Relaxed structures from a DFT study of cyclo[C(C)CCHCHCH] adsorbed on Rh(111)

They can include metastable forms and reference structures, such as a clean host or a free molecule. Learned potentials proposed many of the starting structures, and made any amorphous part.

A slab (C6H3Rh64), relaxed in rev-vdW-DF2 with the first 32 atoms held:
73
Lattice="10.7803 0 0 -5.3901 9.336 0 0 0 22.5" pbc="T T F"
Rh 0 1.556 6
Rh 2.695 1.556 6
Rh 5.39 1.556 6
Rh 8.085 1.556 6
Rh -1.347 3.89 6
Rh 1.347 3.89 6
Rh 4.043 3.89 6
Rh 6.738 3.89 6
Rh -2.695 6.224 6
Rh 0 6.224 6
Rh 2.695 6.224 6
Rh 5.39 6.224 6
Rh -4.043 8.558 6
Rh -1.348 8.558 6
Rh 1.348 8.558 6
Rh 4.043 8.558 6
Rh 1.347 0.778 8.2
Rh 4.043 0.778 8.2
Rh 6.738 0.778 8.2
Rh 9.433 0.778 8.2
Rh 0 3.112 8.2
Rh 2.695 3.112 8.2
Rh 5.39 3.112 8.2
Rh 8.085 3.112 8.2
Rh -1.347 5.446 8.2
Rh 1.347 5.446 8.2
Rh 4.043 5.446 8.2
Rh 6.738 5.446 8.2
Rh -2.695 7.78 8.2
Rh 0 7.78 8.2
Rh 2.695 7.78 8.2
Rh 5.39 7.78 8.2
Rh -1.362 7.011 10.343
Rh 1.343 2.337 10.364
Rh 4.037 2.337 10.374
Rh 6.73 2.337 10.367
Rh 9.42 2.336 10.36
Rh -2.694 4.686 10.385
Rh -0.002 4.667 10.36
Rh 2.692 4.682 10.38
Rh 5.387 4.672 10.365
Rh -4.043 7.005 10.376
Rh 1.354 7.011 10.364
Rh 4.035 6.996 10.384
Rh -2.704 9.332 10.353
Rh -0.007 9.322 10.381
Rh 2.689 9.33 10.369
Rh 5.384 9.327 10.36
Rh -0.012 1.556 12.528
Rh 2.683 1.558 12.542
Rh 5.376 1.576 12.541
Rh 8.071 1.554 12.532
Rh -1.353 3.849 12.525
Rh 1.349 3.861 12.531
Rh 4.045 3.894 12.534
Rh 6.736 3.902 12.537
Rh 0.04 6.171 12.497
Rh 5.403 6.223 12.547
Rh -4.09 8.586 12.528
Rh 4.045 8.565 12.52
Rh -1.374 8.63 12.602
Rh 1.348 8.61 12.641
Rh -2.718 6.215 12.683
Rh 2.712 6.204 12.676
C -1.307 7.059 13.78
C 1.131 7.383 14.179
C -0.146 6.744 14.579
C 2.19 6.619 14.819
H 3.153 7.051 15.103
C 0.176 5.661 15.493
C 1.545 5.59 15.623
H -0.561 5.008 15.957
H 2.083 4.877 16.248

A slab (C6H3Rh64), relaxed in rev-vdW-DF2 with the first 32 atoms held:
73
Lattice="10.7803 0 0 -5.3901 9.336 0 0 0 22.5" pbc="T T F"
Rh 0 1.556 6
Rh 2.695 1.556 6
Rh 5.39 1.556 6
Rh 8.085 1.556 6
Rh -1.347 3.89 6
Rh 1.347 3.89 6
Rh 4.043 3.89 6
Rh 6.738 3.89 6
Rh -2.695 6.224 6
Rh 0 6.224 6
Rh 2.695 6.224 6
Rh 5.39 6.224 6
Rh -4.043 8.558 6
Rh -1.348 8.558 6
Rh 1.348 8.558 6
Rh 4.043 8.558 6
Rh 1.347 0.778 8.2
Rh 4.043 0.778 8.2
Rh 6.738 0.778 8.2
Rh 9.433 0.778 8.2
Rh 0 3.112 8.2
Rh 2.695 3.112 8.2
Rh 5.39 3.112 8.2
Rh 8.085 3.112 8.2
Rh -1.347 5.446 8.2
Rh 1.347 5.446 8.2
Rh 4.043 5.446 8.2
Rh 6.738 5.446 8.2
Rh -2.695 7.78 8.2
Rh 0 7.78 8.2
Rh 2.695 7.78 8.2
Rh 5.39 7.78 8.2
Rh 9.425 2.317 10.341
Rh 0.012 4.672 10.34
Rh 8.072 4.673 10.345
Rh -0.004 0.026 10.41
Rh 2.687 0.001 10.368
Rh 5.388 0 10.368
Rh 1.323 2.329 10.387
Rh 4.037 2.333 10.367
Rh 6.742 2.344 10.384
Rh 2.693 4.659 10.375
Rh 5.404 4.658 10.39
Rh -1.355 6.998 10.379
Rh 1.345 6.997 10.367
Rh 4.049 6.999 10.374
Rh 6.731 7.008 10.368
Rh 2.696 9.328 10.366
Rh -1.334 3.881 12.419
Rh 5.357 1.545 12.529
Rh 8.07 1.504 12.54
Rh 2.676 1.555 12.537
Rh 1.403 3.89 12.534
Rh 4.06 3.888 12.546
Rh 2.688 6.217 12.537
Rh 5.407 6.213 12.544
Rh 1.33 8.534 12.525
Rh 4.036 8.52 12.528
Rh -1.355 8.61 12.541
Rh -4.043 8.563 12.553
Rh 6.718 3.876 12.739
Rh 0.021 6.247 12.685
Rh -2.716 6.284 12.657
Rh -0.038 1.565 12.762
C -1.378 5.445 13.82
C 8.017 3.361 14.208
C -1.53 4.152 14.466
C 8.33 1.973 14.583
C -0.461 3.21 14.815
C -0.997 1.891 14.858
H 7.618 1.323 15.098
H 0.53 3.503 15.165
H -0.541 1.075 15.422

A slab (C6H3Rh64), relaxed in rev-vdW-DF2 with the first 32 atoms held:
73
Lattice="10.7803 0 0 -5.3901 9.336 0 0 0 22.5" pbc="T T F"
Rh 0 1.556 6
Rh 2.695 1.556 6
Rh 5.39 1.556 6
Rh 8.085 1.556 6
Rh -1.347 3.89 6
Rh 1.347 3.89 6
Rh 4.043 3.89 6
Rh 6.738 3.89 6
Rh -2.695 6.224 6
Rh 0 6.224 6
Rh 2.695 6.224 6
Rh 5.39 6.224 6
Rh -4.043 8.558 6
Rh -1.348 8.558 6
Rh 1.348 8.558 6
Rh 4.043 8.558 6
Rh 1.347 0.778 8.2
Rh 4.043 0.778 8.2
Rh 6.738 0.778 8.2
Rh 9.433 0.778 8.2
Rh 0 3.112 8.2
Rh 2.695 3.112 8.2
Rh 5.39 3.112 8.2
Rh 8.085 3.112 8.2
Rh -1.347 5.446 8.2
Rh 1.347 5.446 8.2
Rh 4.043 5.446 8.2
Rh 6.738 5.446 8.2
Rh -2.695 7.78 8.2
Rh 0 7.78 8.2
Rh 2.695 7.78 8.2
Rh 5.39 7.78 8.2
Rh 1.342 6.994 10.347
Rh 5.369 0 10.364
Rh 8.087 0.005 10.365
Rh 10.77 0 10.378
Rh -1.35 2.341 10.365
Rh 1.341 2.336 10.37
Rh 4.034 2.336 10.365
Rh 6.729 2.331 10.367
Rh -2.696 4.681 10.361
Rh -0.001 4.677 10.37
Rh 2.686 4.668 10.357
Rh 5.381 4.675 10.365
Rh -4.043 7.011 10.369
Rh -1.34 7.013 10.387
Rh 4.033 7.01 10.375
Rh -2.695 9.334 10.392
Rh -0.02 1.56 12.533
Rh 2.676 1.577 12.536
Rh 5.373 1.6 12.535
Rh 8.083 1.611 12.53
Rh -1.342 3.911 12.528
Rh 1.342 3.912 12.529
Rh 4.03 3.91 12.534
Rh 6.737 3.898 12.526
Rh -2.722 6.226 12.529
Rh 5.428 6.209 12.537
Rh -4.076 8.566 12.544
Rh 1.312 8.625 12.504
Rh -0.015 6.21 12.633
Rh 2.74 6.203 12.621
Rh -1.379 8.606 12.661
Rh 4.05 8.568 12.712
C 2.631 7.742 13.836
C 0.167 7.444 14.173
C 1.448 8.081 14.587
C -0.892 8.208 14.812
H -1.858 7.778 15.09
C 1.119 9.162 15.5
C -0.251 9.237 15.62
H 7.244 0.474 15.975
H 4.598 0.616 16.239
